Relaxed surfaces of Tl4V2O7 (P-3m1)

Miller indices refer to the conventional cell with roughly a = 5.9 Å, c = 7.7 Å. A slab's termination, or an adsorbate's site, needn't be the most stable one. Unless it was free, the lattice is the bulk crystal's, which may come from another functional.

A (0001) slab (14 O, 8 Tl and 4 V atoms), relaxed in r2SCAN:
26
Lattice="5.9551 0 0 -2.9776 5.1573 0 0 0 28.8253" pbc="T T F"
Tl -0.006 3.441 7.055
O 1.596 0.172 8.212
O 5.001 1.304 8.21
O 2.319 3.688 8.21
V 5.949 0.002 8.737
Tl 2.972 1.722 9.65
O 5.947 0.002 10.529
Tl -0.005 3.436 11.185
V 2.972 5.156 12.332
O 0.013 1.603 12.862
O -1.603 4.337 12.858
O 1.574 4.369 12.861
Tl 2.973 1.721 13.772
Tl -0.005 3.44 14.987
O 1.374 0.817 15.897
O 4.549 0.785 15.901
O 2.988 3.552 15.898
V 2.971 5.156 16.427
Tl 2.97 1.718 17.574
O 2.975 5.156 18.229
Tl -0.003 3.439 19.109
V 5.952 0.001 20.022
O -0.657 1.473 20.547
O 2.026 3.857 20.549
O -1.38 4.988 20.549
Tl 2.975 1.72 21.704

A (10-11) slab (21 O, 12 Tl and 6 V atoms), relaxed in r2SCAN with the first 13 atoms held:
39
Lattice="5.9551 0 0 2.9776 9.2961 0 0 0 27.0635" pbc="T T F"
O 4.368 8.514 11.571
O 7.543 8.514 11.571
Tl 2.978 1.104 11.727
V 2.978 8.511 12.533
Tl 5.955 6.338 13.15
O 5.955 0.713 13.532
O 5.955 3.542 13.49
O 2.978 7.179 13.574
Tl 2.978 4.383 13.913
V 5.955 2.21 14.53
Tl 2.978 0.321 15.337
O 1.39 2.207 15.493
O 4.565 2.207 15.493
Tl 5.955 3.712 7.027
O 1.571 1.967 7.378
O 4.384 1.967 7.378
V 2.978 2.035 8.301
Tl 2.978 9.291 8.863
O 2.978 6.422 9.161
O 2.978 3.555 9.258
O 2.978 0.697 9.354
Tl 5.955 7.135 9.759
V 2.978 5.116 10.175
Tl 5.955 3.247 11.018
O 4.391 5.139 11.14
O 7.519 5.139 11.14
O 4.541 5.582 15.923
O 7.369 5.582 15.923
Tl 2.978 7.474 16.046
V 5.955 5.605 16.889
Tl 2.978 3.586 17.304
O 2.978 0.728 17.709
O 5.955 7.166 17.806
O 5.955 4.299 17.903
Tl 5.955 1.43 18.2
V 5.955 8.686 18.763
O 4.548 8.754 19.685
O 7.362 8.754 19.685
Tl 2.978 7.009 20.037

A (20-21) slab (35 O, 20 Tl and 10 V atoms), relaxed in r2SCAN with the first 27 atoms held:
65
Lattice="5.9551 0 0 2.9776 16.3057 0 0 0 28.0339" pbc="T T F"
O 2.978 13.043 11.571
V 2.978 14.75 12.14
Tl 2.978 3.978 12.173
Tl 5.955 9.402 12.169
O 2.978 10.324 12.356
O 1.39 2.117 12.518
O 4.565 2.117 12.518
O 4.368 15.001 13.069
O 7.543 15.001 13.069
O 5.955 6.794 13.232
V 5.955 2.368 13.448
Tl 2.978 7.716 13.419
Tl 5.955 13.14 13.415
O 5.955 4.075 14.017
Tl 2.978 0.433 14.615
V 5.955 5.782 14.586
Tl 2.978 11.315 14.619
O 5.955 1.356 14.802
O 4.565 9.455 14.965
O 7.345 9.455 14.965
O 1.39 6.032 15.516
O 4.565 6.032 15.516
O 5.955 14.131 15.678
Tl 2.978 4.172 15.861
V 5.955 9.705 15.894
Tl 2.978 15.054 15.865
O 5.955 11.412 16.463
Tl 5.955 5.211 6.991
O 1.572 3.624 7.797
O 4.384 3.624 7.797
O 2.978 8.165 8.231
V 2.978 3.885 8.684
Tl 5.955 9.147 8.745
O 2.978 5.554 9.331
V 2.978 7.344 9.635
Tl 5.955 2.095 9.751
Tl 5.955 12.916 9.84
O 2.978 2.822 10.019
O 4.395 11.085 10.106
O 7.516 11.085 10.106
O 1.539 7.709 10.514
O 4.416 7.709 10.514
O 2.978 15.786 10.842
Tl 5.955 5.833 10.936
V 2.978 11.34 11.001
Tl 2.978 0.325 11.153
Tl 2.978 7.824 16.881
V 5.955 13.115 17.033
Tl 5.955 2.316 17.098
O 5.955 8.67 17.192
O 1.539 0.441 17.52
O 4.416 0.441 17.52
O 4.538 13.371 17.928
O 7.372 13.371 17.928
O 2.978 5.328 18.015
Tl 2.978 11.539 18.194
Tl 5.955 6.055 18.283
V 2.978 0.806 18.399
O 2.978 2.595 18.703
Tl 2.978 15.308 19.289
V 2.978 4.265 19.35
O 5.955 16.29 19.803
O 1.572 4.526 20.237
O 4.384 4.526 20.237
Tl 5.955 2.939 21.043

A (10-10) slab (14 O, 8 Tl and 4 V atoms), relaxed in r2SCAN with the first 10 atoms held:
26
Lattice="5.9551 0 0 0 7.7343 0 0 0 23.1555" pbc="T T F"
O 1.588 2.331 9.802
O 4.368 2.331 9.802
O 2.978 5.403 10.604
Tl 0 0.675 10.718
Tl 0 4.469 10.718
Tl 2.978 3.265 12.437
Tl 2.978 7.059 12.437
O 0 2.331 12.551
O 1.39 5.403 13.354
O 4.565 5.403 13.354
O 2.978 2.314 7.432
Tl 0 7.091 7.458
Tl 0 3.237 7.556
O 1.549 5.389 8.227
O 4.406 5.389 8.227
V 2.978 1.779 8.974
V 2.978 5.908 8.99
O 2.978 7.687 8.992
O 0 0.048 14.163
V 0 1.826 14.165
V 0 5.956 14.181
O 1.429 2.346 14.928
O 4.526 2.346 14.928
Tl 2.978 4.497 15.599
Tl 2.978 0.643 15.697
O 0 5.42 15.723
